Relaxed structures from a DFT study of interstitial H in amorphous InGaZnO4 (cooled at 270 K/ps)

They can include metastable forms and reference structures, such as a clean host or a free molecule. Learned potentials proposed many of the starting structures, and made any amorphous part.

A periodic cell (24 Ga, 24 In, 96 O and 24 Zn atoms), relaxed in r2SCAN:
168
Lattice="12.9055 0 0 0 12.9055 0 0 0 12.9055" pbc="T T T"
Zn 11.7 1.905 0.066
In 10.14 7.637 0.114
O 5.96 9.623 0.204
Zn 10.932 11.09 0.191
Ga 3.944 2.773 0.333
O 0.48 0.961 0.37
O 10.537 5.632 0.739
O 2.959 9.902 0.721
Zn 1.353 11.193 0.656
In 3.624 6.254 0.791
In 0.361 6.903 0.843
O 5.514 12.482 0.93
O 7.955 3.818 1.029
O 0.956 4.881 1.01
O 12.527 10.588 1.033
O 8.429 8.463 1.237
O 9.115 11.206 1.183
In 9.476 0.446 1.551
O 5.378 2.673 1.581
O 10.534 2.463 1.655
Zn 9.689 4.243 1.732
O 2.871 2.274 1.925
O 11.609 7.864 1.851
Ga 1.3 1.172 2.021
In 6.462 8.594 2.026
O 4.542 7.753 2.08
O 1.894 12.365 2.187
Ga 6.76 3.627 2.321
O 1.841 7.539 2.256
Ga 3.064 8.951 2.295
O 3.661 5.137 2.57
Zn 12.225 9.599 2.604
Zn 6.411 11.977 2.607
Zn 9.043 9.917 2.707
In 1.826 4.115 2.789
O 7.962 0.238 2.937
O 0.401 2.534 2.895
O 11.011 0.247 3.09
Zn 10.661 6.777 3.15
O 7.096 10.222 3.234
In 4.566 1.808 3.289
O 6.493 5.099 3.418
O 9.473 5.289 3.355
O 3.708 10.022 3.599
In 11.384 2.246 3.666
O 10.681 10.207 3.838
O 4.888 12.727 3.815
O 6.755 2.5 3.897
In 4.672 6.438 3.855
O 0.76 9.35 3.892
In 2.861 11.899 3.927
O 6.519 7.557 3.975
Ga 8.028 6.219 4.077
O 9.127 7.837 4.155
In 1.179 7.297 4.254
Ga 11.021 11.943 4.425
Ga 8.042 1.227 4.46
O 1.525 5.238 4.545
O 2.171 0.804 4.721
O 11.999 7.035 4.664
O 9.516 2.311 4.77
O 4.219 3.003 4.936
O 3.208 7.712 5.029
O 12.809 11.942 5.027
In 6.996 9.18 5.243
In 6.11 3.953 5.362
Ga 3.655 9.477 5.541
Ga 0.578 10.279 5.457
O 12.558 2.048 5.603
In 10.389 8.751 5.575
Zn 5.577 12.188 5.596
O 7.946 5.339 5.776
O 4.829 5.557 5.803
O 5.315 10.293 5.824
O 2.327 10.772 5.806
O 7.314 0.24 5.874
Ga 0.695 0.479 5.894
O 11.3 4.263 5.874
O 10.149 12.666 5.863
Zn 2.832 5.061 5.979
O 8.71 9.974 6.025
Zn 3.054 1.997 6.056
Ga 11.648 6.029 6.165
In 9.228 3.766 6.302
O 12.255 9.322 6.403
Zn 10.919 1.325 6.726
Ga 0.098 3.609 6.733
O 7.071 2.93 6.925
O 2.067 3.485 6.946
O 4.876 0.506 7.017
O 10.319 7.017 6.966
O 6.749 7.871 7.003
In 8.776 11.723 7.087
O 0.225 5.521 7.204
O 2.042 0.661 7.316
Zn 8.336 6.686 7.306
In 4.941 6.964 7.428
O 12.477 0.423 7.586
Ga 6.611 1.184 7.558
O 3.656 8.818 7.571
O 9.954 2.58 7.798
O 3.103 6.038 7.755
Ga 3.585 0.051 8.225
Zn 2.226 7.69 8.165
Zn 12.333 9.191 8.271
O 7.545 12.715 8.446
O 12.868 2.927 8.536
O 10.078 11.02 8.554
Ga 0.919 1.353 8.665
Zn 2.811 4.326 8.72
O 7.904 5.282 8.686
O 8.782 8.25 8.757
Zn 6.649 3.792 8.868
O 6.234 10.294 8.866
O 0.224 10.837 8.87
O 3.425 11.302 8.983
Ga 0.189 5.771 9.063
O 0.651 7.602 9.076
Ga 7.059 8.573 9.072
Ga 4.464 9.713 9.056
In 11.624 12.222 9.124
O 6.185 1.939 9.243
Zn 10.259 7.03 9.301
O 5.372 7.78 9.398
O 3.202 1.347 9.475
O 11.371 5.322 9.541
In 10.975 2.913 9.61
O 4.52 4.059 9.616
O 11.248 8.623 9.689
Ga 6.924 11.72 9.865
O 10.64 0.883 10.029
O 1.49 4.909 10.022
Zn 9.678 9.742 9.991
O 0.737 0.357 10.234
Ga 4.622 2.247 10.172
In 1.711 11.225 10.204
Ga 8.355 5.225 10.481
Zn 12.712 8.444 10.886
O 8.416 11.411 10.915
O 9.482 3.721 10.964
O 7.279 8.784 10.99
O 4.134 9.513 10.989
O 6.86 4.344 11.075
O 5.687 12.232 11.129
Zn 5.072 5.11 11.239
O 9.421 6.531 11.162
Zn 9.351 0.232 11.281
O 1.067 9.721 11.436
Ga 5.599 8.355 11.547
O 12.264 3.335 11.665
In 11.07 5.091 11.729
Ga 1.607 0.837 11.826
O 5.095 1.977 11.947
O 2.477 2.399 11.968
In 1.436 4.221 11.966
O 12.121 7.005 12.013
Zn 2.572 8.703 11.991
O 10.123 9.536 12.044
O 2.512 12.111 12.043
Zn 7.904 3.062 12.173
O 5.133 6.769 12.249
Ga 6.213 0.578 12.445
O 7.962 1.124 12.457
O 2.098 6.963 12.47
O 3.688 4.486 12.571
In 8.085 10.051 12.567
In 4.436 11.127 12.593
O 10.669 0.163 12.757

A periodic cell (24 Ga, 1 H, 24 In, 96 O and 24 Zn atoms, charge +1), relaxed in r2SCAN:
169
Lattice="12.9055 0 0 0 12.9055 0 0 0 12.9055" pbc="T T T"
Zn 11.691 1.93 0.086
O 6.007 9.591 0.087
In 10.186 7.677 0.168
Zn 10.972 11.119 0.224
Ga 3.924 2.764 0.332
O 0.459 0.97 0.398
O 10.455 5.651 0.685
O 2.991 9.898 0.691
Zn 1.379 11.195 0.661
In 3.654 6.238 0.78
In 0.393 6.924 0.846
O 5.539 12.45 0.908
O 7.92 3.816 1.009
O 0.947 4.895 1.009
O 12.563 10.546 1.028
O 9.159 11.223 1.236
O 8.448 8.479 1.267
In 9.493 0.463 1.586
O 5.367 2.639 1.566
O 10.515 2.486 1.668
Zn 9.652 4.259 1.708
O 2.853 2.282 1.929
O 11.627 7.851 1.884
In 6.455 8.582 1.973
Ga 1.282 1.18 2.053
O 4.543 7.757 2.065
O 1.886 12.37 2.188
Ga 6.734 3.613 2.31
O 1.835 7.568 2.272
Ga 3.073 8.954 2.271
O 3.654 5.145 2.568
Zn 12.241 9.602 2.626
Zn 6.409 11.992 2.608
Zn 9.047 9.918 2.743
In 1.816 4.129 2.792
O 7.965 0.24 2.949
O 0.382 2.561 2.9
O 11.04 0.269 3.102
Zn 10.655 6.796 3.192
O 7.079 10.213 3.195
In 4.548 1.801 3.286
O 9.458 5.32 3.319
O 6.469 5.088 3.407
O 3.705 10.036 3.574
In 11.365 2.281 3.682
O 4.876 12.718 3.811
O 6.736 2.493 3.893
In 4.663 6.436 3.862
O 6.511 7.547 3.947
O 0.76 9.365 3.931
O 10.689 10.213 3.855
In 2.84 11.909 3.934
Ga 8.007 6.209 4.054
O 9.098 7.849 4.206
In 1.166 7.32 4.269
Ga 11.043 11.952 4.425
Ga 8.035 1.24 4.466
O 1.517 5.269 4.545
O 2.135 0.828 4.684
O 11.977 7.058 4.7
O 9.5 2.328 4.798
O 4.199 3.018 4.914
O 12.825 11.944 5.046
O 3.218 7.718 5.051
In 7.023 9.168 5.184
In 6.09 3.948 5.353
Ga 3.682 9.48 5.474
Ga 0.594 10.288 5.503
O 12.539 2.08 5.605
In 10.392 8.774 5.599
Zn 5.583 12.165 5.578
O 7.929 5.318 5.744
O 4.821 5.56 5.827
O 5.338 10.26 5.829
O 2.361 10.758 5.826
O 7.316 0.232 5.872
Ga 0.67 0.509 5.892
O 11.254 4.28 5.926
O 10.164 12.674 5.857
Zn 2.99 2.05 6.005
Zn 2.801 5.104 5.996
O 8.691 9.974 6.045
Ga 11.625 6.041 6.192
In 9.187 3.751 6.374
O 12.253 9.337 6.43
Zn 10.912 1.337 6.727
Ga 0.065 3.628 6.756
O 7.047 2.916 6.925
O 2.036 3.513 6.942
O 4.878 0.478 6.99
O 10.301 7.038 7.002
O 6.745 7.845 6.993
In 8.784 11.743 7.07
O 0.205 5.541 7.222
Zn 8.349 6.624 7.244
O 2.028 0.692 7.277
Ga 6.587 1.165 7.547
In 4.934 6.91 7.495
O 12.486 0.471 7.597
O 3.72 8.79 7.7
O 9.944 2.551 7.841
O 3.071 6.051 7.781
Ga 3.564 0.119 8.185
Zn 2.242 7.715 8.254
Zn 12.334 9.211 8.296
O 7.507 12.677 8.43
O 12.87 2.955 8.562
O 7.993 5.193 8.594
O 10.076 11.071 8.553
Ga 0.959 1.397 8.68
Zn 2.783 4.32 8.725
O 8.795 8.353 8.769
Ga 7.043 8.539 8.823
O 0.233 10.867 8.848
Zn 6.625 3.762 8.858
O 6.223 10.226 8.983
O 3.403 11.4 9.008
Ga 0.178 5.792 9.078
O 0.635 7.622 9.101
Ga 4.409 9.853 9.061
In 11.635 12.255 9.112
O 6.131 1.9 9.229
Zn 10.253 7.083 9.255
O 3.134 1.435 9.409
O 5.607 7.539 9.483
In 10.991 2.891 9.64
O 4.514 4.069 9.593
O 11.352 5.381 9.568
O 11.236 8.667 9.717
Ga 6.924 11.736 9.876
O 1.481 4.931 10.035
Zn 9.676 9.806 9.994
O 10.637 0.875 10.066
O 0.725 0.385 10.246
Ga 4.582 2.261 10.162
In 1.674 11.271 10.219
Ga 8.385 5.179 10.401
Zn 12.705 8.464 10.901
O 4.183 9.437 10.926
O 8.396 11.371 10.934
O 9.507 3.741 10.973
O 6.874 4.306 10.984
O 9.275 6.616 11.103
H 8.08 7.783 11.097
O 7.467 8.576 11.096
O 5.662 12.231 11.109
Zn 5.093 5.086 11.224
Zn 9.346 0.225 11.304
Ga 5.632 8.237 11.417
O 1.094 9.72 11.417
O 12.253 3.352 11.671
In 11.069 5.123 11.718
Ga 1.58 0.84 11.858
O 5.062 1.969 11.929
O 2.46 2.399 11.966
In 1.428 4.224 11.972
O 12.112 7.031 12.037
Zn 2.592 8.699 11.965
O 2.516 12.12 12.048
O 10.132 9.558 12.082
Zn 7.896 3.065 12.155
O 5.199 6.722 12.274
Ga 6.191 0.586 12.43
O 7.941 1.124 12.418
O 2.127 6.969 12.475
O 3.691 4.476 12.557
In 8.123 10.101 12.648
In 4.465 11.097 12.571
O 10.664 0.173 12.78

A periodic cell (24 Ga, 1 H, 24 In, 96 O and 24 Zn atoms, charge +1), relaxed in HSE06:
169
Lattice="12.9055 0 0 0 12.9055 0 0 0 12.9055" pbc="T T T"
Zn 11.694 1.93 0.092
O 6.031 9.593 0.083
In 10.194 7.667 0.175
Zn 10.978 11.108 0.234
Ga 3.935 2.78 0.338
O 0.471 0.979 0.391
O 10.424 5.646 0.645
O 3.004 9.921 0.685
Zn 1.39 11.228 0.688
In 3.683 6.243 0.765
In 0.416 6.928 0.837
O 5.548 12.439 0.888
O 7.92 3.793 1.018
O 0.959 4.905 0.998
O 12.577 10.551 1.036
O 9.158 11.221 1.234
O 8.453 8.475 1.269
In 9.516 0.449 1.609
O 5.356 2.655 1.589
O 10.522 2.479 1.691
Zn 9.651 4.261 1.7
O 2.858 2.308 1.946
O 11.639 7.825 1.874
Ga 1.287 1.215 2.038
In 6.467 8.586 1.961
O 4.557 7.77 2.06
Ga 3.086 8.955 2.248
O 1.879 12.409 2.209
Ga 6.737 3.617 2.318
O 1.825 7.599 2.27
O 3.652 5.18 2.558
Zn 12.244 9.582 2.621
Zn 6.411 12.005 2.599
Zn 9.041 9.922 2.742
In 1.821 4.152 2.777
O 7.969 0.259 2.943
O 0.389 2.578 2.908
O 11.038 0.264 3.124
Zn 10.672 6.797 3.216
O 7.069 10.21 3.189
In 4.548 1.821 3.299
O 9.462 5.325 3.306
O 6.474 5.089 3.413
O 3.67 10.063 3.548
In 11.377 2.267 3.679
O 4.862 12.739 3.808
O 6.743 2.507 3.899
In 4.677 6.442 3.854
O 6.526 7.548 3.929
O 0.74 9.347 3.949
O 10.685 10.211 3.857
In 2.831 11.932 3.935
Ga 8.019 6.205 4.054
O 9.115 7.835 4.22
In 1.181 7.318 4.256
Ga 11.042 11.942 4.439
Ga 8.032 1.249 4.467
O 1.549 5.281 4.524
O 2.138 0.818 4.732
O 12.009 7.035 4.706
O 9.513 2.313 4.814
O 4.213 3.011 4.934
O 3.233 7.731 5.028
O 12.817 11.947 5.064
In 7.003 9.166 5.172
In 6.091 3.959 5.353
Ga 3.671 9.496 5.417
Ga 0.577 10.286 5.499
O 12.534 2.081 5.607
In 10.375 8.78 5.609
Zn 5.561 12.18 5.583
O 7.942 5.308 5.739
O 4.827 5.574 5.813
O 5.323 10.259 5.794
O 2.348 10.75 5.807
O 7.302 0.24 5.864
Ga 0.665 0.511 5.908
O 10.148 12.652 5.862
Zn 2.991 2.049 6.029
O 11.243 4.282 5.958
Zn 2.806 5.086 5.995
O 8.665 9.969 6.028
Ga 11.629 6.042 6.2
In 9.185 3.746 6.375
O 12.221 9.363 6.433
Zn 10.888 1.342 6.694
Ga 0.054 3.624 6.769
O 7.03 2.916 6.913
O 4.86 0.475 7.012
O 2.025 3.509 6.951
O 10.307 7.046 6.991
O 6.729 7.844 6.979
In 8.754 11.732 7.051
O 0.203 5.528 7.228
Zn 8.349 6.626 7.24
O 2.006 0.696 7.32
Ga 6.575 1.163 7.545
In 4.922 6.928 7.481
O 12.455 0.472 7.594
O 3.717 8.777 7.744
O 9.928 2.542 7.835
O 3.087 6.038 7.776
Ga 3.551 0.124 8.217
Zn 2.248 7.684 8.277
Zn 12.345 9.214 8.299
O 7.473 12.646 8.406
O 10.023 11.082 8.549
O 12.84 2.949 8.568
O 8.023 5.18 8.583
Ga 0.901 1.382 8.681
Zn 2.796 4.32 8.741
Zn 6.641 3.763 8.849
O 8.775 8.335 8.754
Ga 7.027 8.529 8.805
O 0.192 10.888 8.875
O 6.211 10.21 8.991
O 3.374 11.394 9.018
Ga 0.177 5.779 9.08
O 0.622 7.609 9.087
Ga 4.395 9.862 9.076
In 11.584 12.248 9.078
O 6.168 1.9 9.232
Zn 10.255 7.088 9.259
O 3.176 1.431 9.444
O 5.625 7.507 9.477
In 10.961 2.874 9.627
O 4.535 4.06 9.59
O 11.356 5.384 9.572
O 11.227 8.678 9.711
Ga 6.927 11.719 9.873
O 1.478 4.924 10.044
Zn 9.655 9.791 9.979
O 10.648 0.864 10.076
Ga 4.624 2.259 10.163
In 1.646 11.284 10.222
O 0.741 0.399 10.252
Ga 8.402 5.174 10.388
Zn 12.695 8.449 10.893
O 4.209 9.426 10.933
O 8.39 11.357 10.939
O 9.521 3.739 10.96
O 6.894 4.314 10.976
O 9.277 6.614 11.086
H 8.091 7.778 11.088
O 7.481 8.567 11.097
O 5.663 12.223 11.1
Zn 5.111 5.086 11.221
Zn 9.345 0.219 11.318
Ga 5.653 8.227 11.404
O 1.106 9.701 11.369
O 12.256 3.366 11.688
In 11.075 5.125 11.704
Ga 1.601 0.844 11.855
O 5.07 1.973 11.94
O 2.461 2.405 12.005
In 1.42 4.207 11.973
O 12.124 7.021 12.046
Zn 2.6 8.723 11.969
O 2.51 12.116 12.046
O 10.136 9.54 12.1
Zn 7.892 3.068 12.153
O 5.219 6.723 12.273
Ga 6.191 0.578 12.414
O 7.927 1.128 12.383
O 2.154 6.994 12.5
O 3.703 4.483 12.554
In 8.139 10.087 12.65
In 4.482 11.089 12.561
O 10.656 0.173 12.799

A periodic cell (24 Ga, 24 In, 96 O and 24 Zn atoms), relaxed in HSE06:
168
Lattice="12.9055 0 0 0 12.9055 0 0 0 12.9055" pbc="T T T"
Zn 11.708 1.904 0.072
In 10.146 7.622 0.112
O 5.978 9.627 0.201
Zn 10.939 11.08 0.2
Ga 3.957 2.788 0.34
O 0.495 0.965 0.368
O 10.511 5.625 0.703
O 2.973 9.928 0.723
Zn 1.363 11.227 0.688
In 3.651 6.26 0.775
In 0.386 6.91 0.833
O 5.52 12.471 0.912
O 7.952 3.8 1.038
O 0.972 4.894 0.999
O 12.542 10.583 1.035
O 8.432 8.459 1.231
O 9.117 11.203 1.18
In 9.495 0.433 1.568
O 5.367 2.684 1.605
O 10.54 2.455 1.674
Zn 9.687 4.244 1.723
O 11.621 7.838 1.838
O 2.877 2.299 1.943
Ga 1.309 1.203 2.012
In 6.475 8.596 2.016
O 4.555 7.767 2.073
O 1.89 12.4 2.213
Ga 6.761 3.628 2.329
O 1.833 7.571 2.259
Ga 3.078 8.956 2.281
O 3.66 5.171 2.557
Zn 12.225 9.578 2.599
Zn 6.411 11.989 2.602
Zn 9.037 9.923 2.705
In 1.831 4.137 2.774
O 7.968 0.252 2.931
O 0.408 2.55 2.901
O 11.007 0.24 3.109
Zn 10.678 6.777 3.17
O 7.088 10.217 3.224
In 4.564 1.823 3.303
O 9.478 5.29 3.345
O 6.497 5.098 3.423
O 3.671 10.038 3.593
In 11.396 2.229 3.658
In 4.684 6.447 3.845
O 10.676 10.205 3.84
O 4.874 12.744 3.813
O 6.764 2.51 3.902
O 0.736 9.335 3.913
In 2.854 11.912 3.935
O 6.534 7.556 3.951
Ga 8.04 6.211 4.075
In 1.194 7.299 4.243
O 9.142 7.821 4.168
Ga 11.018 11.932 4.437
Ga 8.04 1.232 4.46
O 1.553 5.251 4.523
O 12.028 7.017 4.67
O 2.176 0.79 4.768
O 9.53 2.295 4.782
O 4.231 2.994 4.952
O 3.22 7.721 5.018
O 12.799 11.946 5.044
In 6.978 9.174 5.229
In 6.109 3.961 5.358
Ga 3.642 9.486 5.524
Ga 0.558 10.278 5.457
O 12.554 2.048 5.604
In 10.372 8.755 5.584
Zn 5.558 12.198 5.601
O 7.959 5.323 5.768
O 4.834 5.567 5.784
O 5.305 10.291 5.796
O 2.308 10.765 5.799
O 7.301 0.246 5.867
Ga 0.69 0.48 5.908
O 11.294 4.267 5.898
O 10.133 12.641 5.869
Zn 2.837 5.045 5.974
O 8.685 9.968 6.009
Zn 3.054 1.995 6.08
Ga 11.652 6.031 6.17
In 9.233 3.763 6.291
O 12.219 9.349 6.408
Zn 10.896 1.328 6.691
Ga 0.089 3.606 6.743
O 7.048 2.929 6.914
O 4.86 0.5 7.039
O 2.057 3.484 6.953
O 10.322 7.021 6.957
O 6.737 7.862 6.969
In 8.747 11.709 7.07
O 0.223 5.511 7.208
Zn 8.327 6.686 7.299
O 2.02 0.668 7.361
In 4.93 6.988 7.399
O 12.444 0.42 7.582
Ga 6.601 1.182 7.557
O 3.644 8.819 7.578
O 3.123 6.029 7.747
O 9.935 2.574 7.785
Zn 2.233 7.663 8.171
Ga 3.573 0.052 8.257
Zn 12.341 9.196 8.275
O 7.516 12.687 8.423
O 12.835 2.921 8.537
O 10.022 11.024 8.556
Ga 0.855 1.339 8.665
Zn 2.828 4.333 8.736
O 7.939 5.269 8.68
O 8.758 8.233 8.748
Zn 6.668 3.793 8.851
O 6.22 10.284 8.877
O 0.175 10.861 8.9
O 3.395 11.291 8.992
Ga 0.189 5.758 9.064
O 0.642 7.589 9.058
Ga 7.044 8.567 9.076
Ga 4.453 9.711 9.062
In 11.566 12.216 9.091
O 6.23 1.94 9.248
Zn 10.26 7.029 9.293
O 5.37 7.77 9.372
O 3.258 1.332 9.518
O 11.377 5.315 9.541
In 10.941 2.906 9.591
O 4.545 4.051 9.61
O 11.241 8.624 9.682
Ga 6.924 11.709 9.864
O 10.647 0.88 10.036
O 1.49 4.903 10.031
Zn 9.662 9.72 9.985
O 0.756 0.373 10.241
Ga 4.671 2.246 10.174
In 1.682 11.241 10.204
Ga 8.376 5.218 10.472
Zn 12.707 8.425 10.876
O 8.406 11.407 10.926
O 9.499 3.718 10.956
O 7.282 8.784 10.986
O 4.158 9.507 10.994
O 6.882 4.356 11.073
O 9.433 6.527 11.148
O 5.688 12.232 11.123
Zn 5.093 5.109 11.238
Zn 9.349 0.23 11.296
O 1.077 9.704 11.388
Ga 5.613 8.366 11.563
O 12.275 3.35 11.687
In 11.081 5.092 11.716
Ga 1.629 0.841 11.825
O 5.111 1.987 11.959
O 2.481 2.404 12.008
In 1.43 4.203 11.969
O 12.136 6.992 12.019
Zn 2.577 8.733 11.999
O 2.507 12.107 12.042
O 10.122 9.518 12.054
Zn 7.901 3.065 12.175
O 5.154 6.775 12.247
Ga 6.215 0.573 12.436
O 7.954 1.127 12.44
O 2.126 6.993 12.495
O 3.701 4.493 12.567
In 8.1 10.042 12.568
In 4.444 11.129 12.58
O 10.665 0.162 12.773

A periodic cell (24 Ga, 1 H, 24 In, 96 O and 24 Zn atoms, charge -1), relaxed in r2SCAN:
169
Lattice="12.9055 0 0 0 12.9055 0 0 0 12.9055" pbc="T T T"
In 10.113 7.632 0.041
Zn 11.677 1.935 0.126
O 5.948 9.614 0.184
Zn 10.906 11.112 0.172
O 0.468 1.004 0.414
Ga 3.926 2.765 0.372
O 10.559 5.648 0.718
O 2.942 9.911 0.725
Zn 1.348 11.201 0.665
In 3.623 6.268 0.774
In 0.35 6.92 0.815
O 7.871 3.917 0.929
O 5.545 12.458 0.926
O 0.936 4.892 0.984
O 12.504 10.647 1.025
O 8.424 8.465 1.191
O 9.114 11.203 1.193
In 9.475 0.446 1.606
O 5.374 2.67 1.604
O 10.475 2.504 1.698
Zn 9.625 4.28 1.659
O 11.594 7.901 1.805
O 2.853 2.285 1.949
In 6.456 8.613 2.006
Ga 1.276 1.181 2.083
O 4.532 7.768 2.054
O 1.827 7.549 2.229
O 1.884 12.372 2.198
Ga 6.756 3.663 2.298
Ga 3.05 8.964 2.305
O 3.637 5.147 2.552
Zn 12.222 9.619 2.573
Zn 6.436 12.002 2.619
Zn 9.046 9.877 2.697
In 1.792 4.137 2.771
O 0.352 2.565 2.903
O 7.971 0.28 2.997
O 10.998 0.31 3.141
Zn 10.655 6.801 3.098
O 7.103 10.235 3.216
In 4.576 1.839 3.323
O 9.452 5.329 3.284
O 6.487 5.142 3.371
O 3.727 10.037 3.588
In 11.325 2.326 3.72
In 4.66 6.463 3.822
O 10.69 10.237 3.818
O 4.899 12.75 3.806
O 6.796 2.566 3.9
O 0.764 9.376 3.85
In 2.881 11.911 3.926
Ga 8.024 6.235 4.048
O 6.518 7.585 3.954
O 9.13 7.882 4.105
In 1.169 7.309 4.227
Ga 11.021 11.963 4.435
Ga 8.07 1.302 4.517
O 1.503 5.244 4.529
O 12.005 7.011 4.609
O 2.152 0.838 4.67
O 9.531 2.357 4.95
O 4.274 2.982 4.996
O 3.166 7.739 4.967
O 12.819 11.965 5.005
In 6.989 9.199 5.232
In 6.15 4.008 5.381
Ga 0.6 10.302 5.421
In 10.398 8.806 5.531
O 12.551 2.09 5.614
Ga 3.671 9.463 5.561
Zn 5.602 12.205 5.578
O 7.934 5.371 5.747
O 4.789 5.575 5.713
O 5.321 10.321 5.799
O 2.345 10.781 5.793
O 7.312 0.281 5.899
Ga 0.676 0.511 5.876
O 10.167 12.629 5.904
Zn 3.034 2.005 6.045
O 11.248 4.284 6.02
Zn 2.826 5.076 5.951
O 8.702 10.009 6.012
Ga 11.658 6.053 6.147
O 12.279 9.346 6.364
Zn 10.894 1.348 6.69
In 9.173 3.868 6.661
Ga 0.078 3.625 6.788
O 2.053 3.496 6.926
O 10.36 7.122 6.89
O 4.865 0.471 7.006
O 7.052 2.958 6.996
O 6.741 7.922 7.007
In 8.749 11.742 7.114
O 0.241 5.56 7.207
Zn 8.359 6.798 7.215
O 2.043 0.64 7.256
In 5.056 6.77 7.518
O 3.716 8.788 7.513
O 12.488 0.432 7.587
Ga 6.57 1.202 7.586
O 3.111 6.009 7.738
O 9.99 2.478 7.912
Zn 2.283 7.684 8.09
H 6.065 5.311 8.151
Zn 12.363 9.154 8.231
Ga 3.562 12.893 8.174
O 8.738 5.274 8.456
O 7.545 12.774 8.482
O 0.042 2.905 8.577
O 10.024 11.027 8.605
Ga 0.978 1.311 8.683
Zn 2.733 4.318 8.697
O 8.767 8.281 8.74
Zn 6.249 3.827 8.843
O 6.211 10.36 8.845
O 0.186 10.81 8.892
O 0.727 7.65 9.047
Ga 7.054 8.652 9.031
Ga 4.457 9.691 9.029
O 3.377 11.254 8.953
Ga 0.218 5.837 9.071
In 11.606 12.222 9.101
O 5.963 1.923 9.221
Zn 10.222 6.914 9.176
O 5.364 7.865 9.424
O 3.07 1.24 9.453
O 11.454 5.277 9.569
O 11.254 8.499 9.604
In 11.068 2.86 9.666
O 4.293 3.964 9.78
Ga 6.891 11.765 9.881
O 1.494 4.966 10.046
Zn 9.715 9.649 9.955
O 10.691 0.847 10.113
In 1.686 11.219 10.215
O 0.688 0.324 10.261
Ga 4.434 2.156 10.251
Ga 8.495 5.109 10.274
O 6.88 4.373 10.772
Zn 12.691 8.463 10.844
O 9.519 3.66 10.986
O 7.276 8.839 10.962
O 4.111 9.529 10.992
O 8.337 11.506 10.988
O 9.411 6.472 11.118
O 5.611 12.273 11.112
Zn 5.061 5.087 11.234
Zn 9.335 0.271 11.313
Ga 5.596 8.347 11.491
O 1.034 9.723 11.454
O 12.277 3.321 11.691
In 11.092 5.1 11.712
Ga 1.554 0.827 11.852
O 2.485 2.373 11.936
O 5.07 1.973 11.984
In 1.451 4.215 11.955
O 12.114 7.034 11.992
Zn 2.559 8.714 11.984
O 10.114 9.556 11.983
Zn 7.87 3.111 12.089
O 2.491 12.115 12.056
O 5.144 6.752 12.214
Ga 6.206 0.576 12.442
O 7.926 1.187 12.438
O 2.1 6.969 12.454
In 8.072 10.074 12.549
O 3.688 4.473 12.604
In 4.429 11.119 12.591
O 10.644 0.201 12.811
